Relaxed surfaces of Tl2Sb2P2O9 (P21/c)

Miller indices refer to the conventional cell with roughly a = 9.2 Å, b = 6.8 Å, c = 17.0 Å, beta = 96.5°. A slab's termination, or an adsorbate's site, needn't be the most stable one. Unless it was free, the lattice is the bulk crystal's, which may come from another functional.

A (010) slab (72 O, 16 P, 16 Sb and 16 Tl atoms), relaxed in PBEsol:
120
Lattice="9.1132 0 0 -1.4997 16.9163 0 0 0 30.701" pbc="T T F"
Sb 6.132 11.852 7.316
O 2.17 11.086 7.718
Tl 0.859 8.887 7.797
O 4.691 10.56 7.777
O 7.621 10.821 8.166
P 3.311 10.658 8.6
O 5.826 13.052 8.789
Tl 5.327 7.813 9.131
O 3.11 9.256 9.201
P 7.784 10.606 9.761
O 3.535 11.707 9.767
O -0.122 9.714 9.941
Sb 2.063 4.766 9.991
O -0.175 4.678 10.119
O 1.201 6.65 10.255
O 6.429 10.064 10.268
O 7.706 6.975 10.382
O 7.958 11.998 10.439
Sb 5.249 12.451 10.585
Sb 0.574 13.327 10.616
O 3.871 5.624 10.693
P -0.238 6.098 10.724
O 4.457 14.347 10.742
O 2.025 14.876 11.289
Tl 7.677 0.02 11.468
Tl 2.033 9.192 11.583
O -0.796 14.42 11.621
O 4.596 7.825 11.673
O 1.955 3.947 11.771
P 3.454 14.8 11.858
P 4.036 6.442 12.027
O 1.151 12.26 12.159
O -0.154 6.036 12.315
Tl 2.871 0.635 12.38
Tl 6.953 8.456 12.352
O 3.895 16.147 12.417
O 2.691 6.55 12.774
O 5.077 5.73 12.967
O 3.509 13.674 12.978
P -0.907 14.699 13.186
O 8.699 3.52 13.315
Sb 5.931 3.899 13.271
Sb 1.21 4.905 13.309
O 6.924 15.485 13.382
O 7.277 1.522 13.571
O 0.403 15.367 13.654
O 0.739 1.301 13.842
Sb 1.769 12.972 13.872
P 8.605 2.14 14.046
O -0.954 13.332 13.961
O 4.232 3.198 14.236
O 2.549 11.092 14.178
Sb 6.426 12.051 14.16
O 4.94 10.464 14.74
O 3.76 0.772 14.881
Tl 0.768 8.354 14.937
Tl 4.809 16.252 14.912
O 6.59 4.611 14.97
O 7.764 10.863 15.082
P 3.515 10.575 15.309
P 4.265 2.117 15.392
O 8.514 2.405 15.619
O 5.84 13.069 15.731
Tl 5.559 7.794 15.789
O 3.01 9.231 15.82
Tl 0.018 16.812 15.764
O 5.69 2.005 15.961
O 3.299 2.634 16.523
Sb 7.176 3.593 16.541
O 3.482 11.656 16.465
O -0.204 4.874 16.74
P 7.855 10.599 16.655
Sb 2.519 4.514 16.829
O -0.011 9.76 16.859
O 1.153 6.909 17.047
O 6.527 9.98 17.13
O 7.674 7.027 17.319
O 7.949 11.978 17.386
Sb 5.181 12.357 17.43
Sb 0.46 13.363 17.392
P -0.157 6.241 17.515
O 4.259 5.216 17.723
O 4.327 14.188 17.734
O 1.941 15.009 17.927
Tl 7.703 -0.002 18.349
O 4.645 7.689 18.284
Tl 2.121 9.093 18.321
O -0.904 14.494 18.386
O 1.901 3.802 18.542
P 3.286 14.9 18.674
P 4.204 6.342 18.844
O 1.205 12.405 18.93
O 3.846 16.283 19.028
Tl 2.783 0.733 19.118
O -0.046 5.962 19.08
Tl 6.927 8.478 19.233
O 2.775 6.418 19.412
O 5.207 5.889 19.959
O 3.121 14.082 20.008
P -0.988 14.556 19.977
Sb 5.999 3.993 20.116
Sb 1.324 4.869 20.085
O 8.707 3.54 20.262
O 6.956 15.433 20.319
O 7.179 1.606 20.433
O 0.451 15.108 20.446
O -0.925 13.137 20.582
Sb 1.313 13.224 20.71
O 0.628 1.255 20.76
P 8.533 2.148 20.94
O 4.285 3.249 20.934
O 3.86 0.797 21.5
Tl 4.577 16.271 21.57
O 6.576 4.594 21.912
P 4.06 2.2 22.101
O 8.371 2.363 22.535
Tl 1.609 0.429 22.904
O 5.441 2.102 22.924
O 2.92 2.628 22.983
Sb 6.881 3.394 23.385

A (011) slab (72 O, 16 P, 16 Sb and 16 Tl atoms), relaxed in PBEsol with the first 60 atoms held:
120
Lattice="9.1132 0 0 -1.4997 18.2635 0 0 0 28.9911" pbc="T T F"
O -0.046 10.456 11.66
O 5.794 13.955 11.692
O 7.231 1.461 11.847
P 7.815 11.304 11.755
O 6.482 10.554 11.941
O 3.424 12.379 11.901
O 0.704 1.194 11.979
O -0.136 6.135 12.224
P 4.143 6.476 12.185
O 4.647 7.915 12.196
Tl 4.741 17.149 12.239
O 8.628 3.428 12.344
P 8.565 1.868 12.504
Sb 5.892 3.737 12.561
Sb 1.194 4.712 12.734
O 2.711 6.38 12.741
O 3.717 0.251 12.793
Tl 2.122 9.279 12.752
O 7.878 12.309 12.958
Sb 5.142 12.682 13.02
O 4.174 2.738 13.15
O 5.101 5.579 13.05
Tl -0.039 17.419 13.248
Tl 6.902 8.381 13.286
Sb 0.444 13.501 13.577
P 4.22 1.288 13.79
O 4.351 14.342 13.955
O 8.499 1.505 14.056
O 5.652 0.969 14.255
O 6.544 3.721 14.4
O 1.07 11.947 14.591
O 1.961 14.7 14.736
O -0.886 14.164 14.935
O 3.262 1.326 15.036
P 3.393 14.381 15.201
Sb 7.17 2.168 15.414
Tl 0.711 7.288 15.705
Tl 6.153 16.513 15.743
O 3.439 12.93 15.841
O 2.512 10.09 15.941
Sb 2.471 2.986 15.971
O -0.265 3.359 16.033
Tl 5.491 6.39 16.239
O 3.897 15.418 16.198
O 4.903 9.288 16.25
Sb 6.42 10.956 16.257
Sb 1.721 11.931 16.43
P -0.951 13.801 16.487
O 8.099 12.241 16.647
O 2.967 7.754 16.795
P 3.471 9.192 16.806
O 7.75 9.534 16.767
Tl 1.372 16.783 16.752
O 1.132 5.114 17.05
O 6.909 14.474 17.012
O 4.189 3.29 17.09
O 0.382 14.208 17.145
P -0.201 4.364 17.236
O 1.82 1.713 17.299
O 7.659 5.213 17.331
Sb 0.748 16.173 7.32
O 4.706 16.875 7.957
O 2.163 17.242 8.211
O 1.102 14.521 8.252
O -0.754 16.757 8.506
P 3.569 16.894 8.927
Tl 7.531 0.663 9.149
Tl 0.685 9.999 9.329
O 2.465 12.589 9.582
O 3.388 15.464 9.612
Sb 2.211 5.74 9.674
O -0.069 5.753 9.667
O 4.893 11.846 9.886
Sb 6.382 13.55 9.867
Tl 5.468 9.025 9.955
O 3.706 17.958 10.033
Sb 1.706 14.459 10.134
P -0.887 16.371 10.063
O -1.014 14.814 10.189
Tl 2.905 1.049 10.411
P 3.463 11.75 10.443
O 7.732 12.118 10.386
O 2.996 10.291 10.475
O 1.365 7.444 10.601
O 7.015 17.089 10.599
O 4.086 5.986 10.688
O 0.481 16.705 10.709
P -0.121 6.816 10.777
O 7.908 7.856 10.768
O 1.899 4.301 10.955
O 5.715 11.367 18.036
O -0.294 7.812 18.223
P 7.734 8.852 18.214
O 3.527 9.683 18.303
O 5.633 17.227 18.282
O 6.249 8.224 18.39
O -0.901 16.843 18.392
P 4.151 3.919 18.548
O 4.618 5.377 18.516
O -0.119 3.55 18.605
Tl 4.708 14.619 18.581
O 8.627 0.854 18.803
Sb 5.907 1.21 18.857
P 7.001 17.561 18.928
Tl 2.146 6.644 19.036
O 2.408 15.974 18.958
Sb 1.232 2.118 19.125
O 2.72 3.822 19.105
Sb 5.402 9.928 19.317
O 7.683 9.915 19.324
O 4.225 0.204 19.379
O 5.148 3.079 19.409
Tl 6.929 5.669 19.662
Tl 0.082 15.005 19.842
P 2.545 17.038 20.064
O 6.868 17.175 20.485
O 6.512 1.147 20.739
O 3.951 16.69 20.78
O 1.408 17.057 21.034
Sb 5.366 17.759 21.671

A (001) slab (36 O, 8 P, 8 Sb and 8 Tl atoms), relaxed in PBEsol:
60
Lattice="6.8845 0 0 0 9.1132 0 0 0 31.4168" pbc="T T F"
Tl 2.334 1.313 7.624
O 1.264 3.531 8.103
O 0.078 0.423 8.36
Tl 5.674 2.679 8.609
O 6.835 7.034 9.137
O 2.401 5.562 9.238
P 1.767 4.182 9.388
P 0.351 8.482 9.435
O 1.944 8.539 9.635
O 2.842 3.195 10.006
O 0.537 4.235 10.405
Sb 2.957 7.149 10.721
O 6.537 8.824 10.786
O 4.937 1.927 11.184
Sb 6.565 5.976 11.15
O 1.424 6.59 11.796
Sb 3.202 2.5 11.938
O 3.168 8.847 12.092
Sb 6.457 1.256 12.262
O 4.116 4.228 12.596
O 6.454 5.059 13.13
O 5.447 8.974 13.286
P 3.864 8.893 13.492
P 5.301 4.17 13.665
O 5.773 2.698 13.793
O 3.4 1.111 14.126
O 3.622 7.644 14.314
O 4.78 4.669 15.011
Tl 2.161 5.471 14.953
Tl 1.33 0.677 15.645
Tl 5.555 6.936 15.771
O 2.105 2.944 16.406
Tl 4.724 2.142 16.463
O 3.262 9.082 17.102
O 3.484 6.503 17.291
O 1.112 4.915 17.624
P 1.583 3.443 17.751
P 3.021 7.833 17.924
O 1.437 7.753 18.13
O 0.431 2.555 18.286
O 2.769 3.385 18.82
Sb 0.427 6.358 19.155
O 3.716 7.88 19.325
Sb 3.683 5.113 19.479
O 5.46 1.023 19.621
O 1.948 5.687 20.233
Sb 0.32 1.638 20.267
O 0.348 7.903 20.631
Sb 3.927 0.465 20.696
O 6.348 3.378 21.012
O 4.042 4.419 21.411
O 4.94 8.188 21.782
P 5.117 3.432 22.029
P 6.533 8.244 21.982
O 4.484 2.052 22.179
O 0.05 0.579 22.28
Tl 1.211 4.934 22.807
O 6.806 7.191 23.057
O 5.62 4.083 23.314
Tl 4.55 6.301 23.793

A (012) slab (72 O, 16 P, 16 Sb and 16 Tl atoms), relaxed in PBEsol with the first 38 atoms held:
120
Lattice="9.1132 0 0 -1.4997 21.8116 0 0 0 25.0904" pbc="T T F"
O 0.485 1.371 10.551
O -0.046 18.588 10.6
P 0.549 2.91 10.855
Tl 7.652 5.721 10.936
O 6.482 18.6 10.898
P -1.298 19.372 10.939
O 5.397 4.541 11.051
O 3.262 8.87 11.16
O 6.544 11.346 11.251
Tl 2.122 17.143 11.301
O 3.424 20.356 11.392
Tl 6.902 16.128 11.548
O 1.882 3.107 11.602
O 8.409 3.4 11.554
O 7.293 0.113 11.653
Sb 7.17 9.564 11.767
Tl 2.872 5.684 11.98
O -1.235 19.981 12.384
Sb 2.471 10.184 12.539
Sb 5.142 20.319 12.551
O -0.265 10.523 12.707
Tl 6.241 3.008 13.111
Sb 0.444 20.939 13.323
O 1.82 8.579 13.437
O 0.704 5.291 13.537
O 7.231 5.585 13.488
Tl 0.711 14.376 13.542
O 4.189 10.147 13.698
Tl 5.491 13.361 13.79
O 1.07 19.157 13.839
O 4.351 21.634 13.931
O 3.717 4.151 14.04
Tl 1.461 2.971 14.155
P 8.565 5.782 14.236
P -0.201 11.132 14.152
O 1.132 11.904 14.193
O -0.485 7.321 14.539
O 7.659 11.916 14.49
O -0.134 14.594 7.362
Sb 2.13 14.634 7.382
Tl 6.13 7.355 8.046
O 0.286 9.342 7.966
Sb 2.156 3.615 8.171
Tl 0.618 18.743 8.223
O 1.923 12.92 8.285
O 6.947 10.021 8.432
O 2.588 1.77 8.541
O 5.915 4.477 8.548
O 3.896 14.827 8.506
Tl 5.355 17.598 8.612
O 3.795 8.342 8.747
P -0.213 15.313 8.72
O 1.25 16.004 8.739
Tl 1.442 7.482 8.91
P -0.687 10.05 8.881
O 7.792 16.296 8.981
O -0.382 11.554 9.148
O 4.916 20.447 9.323
O 2.551 21.386 9.253
O 3.503 4.387 9.422
Sb 5.938 11.873 9.437
O 2.927 18.888 9.359
O 0.645 3.729 9.47
P 5.057 3.974 9.667
O 4.281 10.668 9.728
Sb 7.918 0.26 9.797
O 5.035 2.379 9.761
P 3.474 20.238 9.809
O -0.211 14.258 9.913
O -1.368 20.553 9.87
P 4.266 9.119 9.973
Sb 1.147 12.745 10.06
P 4.008 14.668 10.073
Sb 3.412 1.233 10.253
O -0.596 9.271 10.289
O 5.656 8.593 10.405
O 4.971 13.508 10.45
O 4.57 16.003 10.609
O 2.61 14.379 10.677
O 5.004 16.125 14.414
O 3.044 14.501 14.481
O 2.643 16.996 14.64
O 3.458 0.099 14.685
Sb 5.702 7.459 14.837
O -0.903 21.233 14.801
P 3.605 15.836 15.017
Sb 6.467 17.758 15.03
P 3.347 21.384 15.117
O -0.132 9.951 15.221
O 7.825 16.246 15.178
O 4.078 6.313 15.329
Sb 1.196 8.432 15.293
P 4.139 10.266 15.281
P 4.056 4.718 15.423
O 3.332 19.836 15.362
O 8.469 4.963 15.621
O 5.61 4.304 15.669
O 4.687 11.616 15.732
Sb 1.675 18.631 15.653
O 5.062 9.118 15.837
O 2.697 10.056 15.768
O -1.118 18.949 15.942
O -0.178 14.208 16.11
Tl 7.671 1.209 16.181
P -0.813 20.454 16.21
O 5.318 0.35 16.343
O 6.363 14.5 16.351
P 7.827 15.191 16.371
O 3.198 4.215 16.542
O 6.526 6.922 16.55
Tl 2.258 12.906 16.478
O 3.718 15.676 16.585
O 0.666 20.483 16.658
O 5.691 17.584 16.805
Sb 6.957 5.077 16.919
Tl 6.996 11.761 16.867
Tl 2.983 1.337 17.044
O 7.327 21.161 17.125
Sb 5.484 15.869 17.708
O 7.748 15.91 17.728
